Relaxed structures: Pna21 ZnCl2(100) on Pnma GeSe(100)

2 cells of ZnCl2(100) on 5 of GeSe(100), with [001] along [011]; the film is strained by −1.7% and −3.5% in the plane and +2.3% along its normal. The learned potential PET-MAD placed the film on the substrate, for up to three pairs of terminations. DFT then relaxed up to 6 Å on each side of the interface, with the rest of the substrate held and the rest of the film rigid, and the same atoms of each slab alone.

The interface (48 Cl, 50 Ge, 50 Se and 24 Zn atoms), relaxed in r2SCAN+rVV10:
172
Lattice="3.7854 4.5711 0 -11.3563 9.1422 0 0 0 60.48" pbc="T T F"
Ge -0.952 2.819 7.831
Ge -8.523 7.391 7.831
Ge -4.738 7.391 7.831
Ge -0.952 7.391 7.831
Ge -8.523 11.962 7.831
Se -2.842 4.536 8.043
Se 0.943 4.536 8.043
Se -10.413 9.107 8.043
Se -6.628 9.107 8.043
Se -2.842 9.107 8.043
Se -0.948 2.262 10.304
Se -4.734 6.833 10.304
Se -0.948 6.833 10.304
Se -8.519 11.404 10.304
Se -4.734 11.404 10.304
Ge -2.842 5.123 10.52
Ge 0.944 5.123 10.52
Ge -10.412 9.694 10.52
Ge -6.627 9.694 10.52
Ge -2.842 9.694 10.52
Ge -4.732 4.04 13.347
Ge -0.946 4.04 13.347
Ge 2.839 4.04 13.347
Ge -8.517 8.611 13.347
Ge -4.732 8.611 13.347
Se -2.839 2.337 13.615
Se 0.946 2.337 13.615
Se -6.625 6.908 13.615
Se -2.839 6.908 13.615
Se -6.625 11.479 13.615
Se -4.732 4.623 15.844
Se -0.946 4.623 15.844
Se 2.839 4.623 15.844
Se -8.517 9.194 15.844
Se -4.732 9.194 15.844
Ge 0.946 1.754 16.111
Ge -6.625 6.325 16.111
Ge -2.839 6.325 16.111
Ge 0.946 6.325 16.111
Ge -6.625 10.896 16.111
Ge -0.946 2.817 18.8
Ge -8.517 7.388 18.8
Ge -4.732 7.388 18.8
Ge -0.946 7.388 18.8
Ge -8.517 11.959 18.8
Se -2.839 4.519 19.067
Se 0.946 4.519 19.067
Se -10.41 9.091 19.067
Se -6.625 9.091 19.067
Se -2.839 9.091 19.067
Se -0.946 2.234 21.296
Se -4.732 6.805 21.296
Se -0.946 6.805 21.296
Se -8.517 11.376 21.296
Se -4.732 11.376 21.296
Ge -2.839 5.102 21.564
Ge 0.946 5.103 21.564
Ge -10.41 9.674 21.564
Ge -6.625 9.674 21.564
Ge -2.839 9.674 21.564
Ge -4.732 4.04 24.252
Ge -0.946 4.04 24.252
Ge 2.839 4.04 24.252
Ge -8.517 8.611 24.252
Ge -4.732 8.611 24.252
Se -2.839 2.337 24.52
Se 0.946 2.337 24.52
Se -6.625 6.908 24.52
Se -2.839 6.908 24.52
Se -6.625 11.479 24.52
Se -4.732 4.623 26.748
Se -0.946 4.623 26.748
Se 2.839 4.623 26.748
Se -8.517 9.194 26.748
Se -4.732 9.194 26.748
Ge 0.946 1.754 27.016
Ge -6.625 6.325 27.016
Ge -2.839 6.325 27.016
Ge 0.946 6.325 27.016
Ge -6.625 10.896 27.016
Ge -0.991 2.878 29.679
Ge -4.831 7.315 29.804
Ge -8.522 7.447 29.775
Ge -8.506 11.974 29.829
Se -2.919 4.496 29.876
Ge -0.99 7.31 29.925
Se -10.425 9.124 30.048
Se -6.621 9.123 30.023
Se 0.946 4.555 30.178
Se -2.94 8.965 30.297
Se -0.956 2.372 32.176
Se -4.789 6.661 32.276
Se -8.568 6.961 32.289
Se -8.519 11.389 32.292
Se -0.97 6.763 32.438
Ge -2.858 4.884 32.514
Ge 1.027 5.309 32.552
Ge -10.424 9.724 32.556
Ge -6.66 9.68 32.584
Ge -3.013 9.855 32.631
Zn 1.449 4.474 34.927
Zn -3.753 9.092 34.985
Cl -8.303 9.754 35.138
Cl -2.64 5.225 35.206
Cl 0.167 2.664 35.344
Cl -5.304 7.446 35.375
Cl -4.879 10.844 35.901
Cl -7.956 13.136 35.999
Cl 0.564 6.251 36.054
Zn -1.8 3.454 36.238
Zn -7.331 8.129 36.233
Cl -1.978 8.563 36.258
Zn -8.356 12.553 38.186
Zn -2.633 7.937 38.348
Cl -1.208 3.896 38.372
Cl -4.104 6.227 38.425
Cl -6.854 8.485 38.408
Cl -9.791 10.804 38.365
Cl -6.432 11.903 39.207
Cl 2.098 5.102 39.414
Cl -0.742 7.282 39.413
Zn -8.78 9.081 39.434
Cl -3.579 9.689 39.432
Zn -3.105 4.473 39.455
Cl 0.187 2.758 41.618
Zn 1.633 4.499 41.557
Cl -2.642 5.112 41.56
Cl -5.491 7.329 41.618
Zn -4.045 9.07 41.557
Cl -8.32 9.684 41.56
Cl 0.623 6.221 42.634
Cl -5.055 10.792 42.634
Zn -1.709 3.387 42.695
Zn -7.387 7.958 42.695
Cl -2.147 8.526 42.678
Cl -7.825 13.097 42.678
Cl -1.203 3.951 44.823
Zn -2.653 7.958 44.804
Cl -6.882 8.522 44.823
Zn -8.331 12.53 44.804
Cl -4.106 6.219 44.865
Cl -9.784 10.79 44.865
Zn -3.1 4.498 45.946
Cl 2.091 5.11 45.942
Cl -0.759 7.327 45.884
Zn -8.778 9.069 45.946
Cl -3.588 9.681 45.942
Cl -6.438 11.898 45.884
Cl 0.25 2.765 48.126
Zn 1.724 4.519 48.098
Cl -2.654 5.145 48.058
Cl -5.428 7.336 48.126
Zn -3.954 9.09 48.098
Cl -8.332 9.716 48.058
Zn -1.654 3.401 49.122
Cl 0.638 6.273 49.072
Zn -7.332 7.972 49.122
Cl -5.04 10.844 49.072
Cl -2.213 8.507 49.417
Cl -7.891 13.078 49.417
Cl -1.372 4.169 51.25
Cl -7.05 8.74 51.25
Zn 2.686 3.789 51.612
Zn -2.992 8.36 51.612
Cl 1.289 1.926 51.672
Cl -4.389 6.497 51.672
Zn -3.458 4.515 51.812
Zn -9.136 9.086 51.812
Cl 1.722 5.425 52.587
Cl -1.032 7.566 52.615
Cl -3.956 9.996 52.587
Cl -6.71 12.137 52.615

The strained slab of Pna21 ZnCl2(100) alone (48 Cl and 24 Zn atoms), relaxed in r2SCAN+rVV10:
72
Lattice="3.7854 4.5711 0 -11.3563 9.1422 0 0 0 32" pbc="T T F"
Cl -0.091 2.988 7.133
Cl -5.769 7.558 7.133
Cl -3.007 5.422 7.169
Cl -8.685 9.993 7.169
Zn 1.271 4.506 7.942
Zn -4.407 9.077 7.942
Zn -2.047 3.784 8.142
Cl 0.343 6.49 8.081
Zn -7.725 8.355 8.142
Cl -5.336 11.062 8.081
Cl 3.359 4.164 8.507
Cl -2.319 8.735 8.507
Cl -1.266 3.928 10.338
Cl -6.944 8.499 10.338
Zn -2.596 7.958 10.632
Zn -8.274 12.529 10.632
Cl -4.091 6.259 10.683
Cl -9.769 10.83 10.683
Cl -0.694 7.32 11.63
Cl -6.372 11.891 11.63
Zn -3.007 4.504 11.652
Cl 2.082 5.132 11.698
Zn -8.685 9.075 11.652
Cl -3.596 9.703 11.698
Zn 1.633 4.483 13.808
Cl -2.642 5.097 13.812
Zn -4.045 9.054 13.808
Cl -8.321 9.668 13.812
Cl 0.187 2.742 13.87
Cl -5.491 7.313 13.87
Zn -1.709 3.371 14.947
Cl 0.623 6.205 14.885
Zn -7.387 7.942 14.947
Cl -2.147 8.51 14.929
Cl -5.055 10.776 14.885
Cl -7.825 13.081 14.929
Cl -1.204 3.936 17.075
Cl -4.107 6.203 17.117
Zn -2.653 7.943 17.055
Cl -6.882 8.507 17.075
Cl -9.785 10.774 17.117
Zn -8.332 12.514 17.055
Cl -0.76 7.311 18.136
Cl -6.438 11.882 18.136
Zn -3.101 4.482 18.197
Cl 2.09 5.094 18.194
Zn -8.779 9.053 18.197
Cl -3.588 9.665 18.194
Zn 1.724 4.503 20.349
Cl -2.655 5.129 20.31
Zn -3.955 9.074 20.349
Cl -8.333 9.7 20.31
Cl 0.25 2.749 20.377
Cl -5.428 7.32 20.377
Cl 0.637 6.257 21.323
Cl -5.041 10.828 21.323
Zn -1.655 3.385 21.374
Zn -7.333 7.956 21.374
Cl -2.214 8.491 21.668
Cl -7.892 13.062 21.668
Cl -1.372 4.153 23.501
Cl -7.05 8.725 23.501
Cl 1.289 1.91 23.924
Zn 2.685 3.773 23.863
Cl -4.389 6.481 23.924
Zn -2.993 8.345 23.863
Zn -3.458 4.499 24.064
Zn -9.137 9.07 24.064
Cl 1.721 5.41 24.838
Cl -3.957 9.981 24.838
Cl -1.032 7.55 24.867
Cl -6.71 12.121 24.867
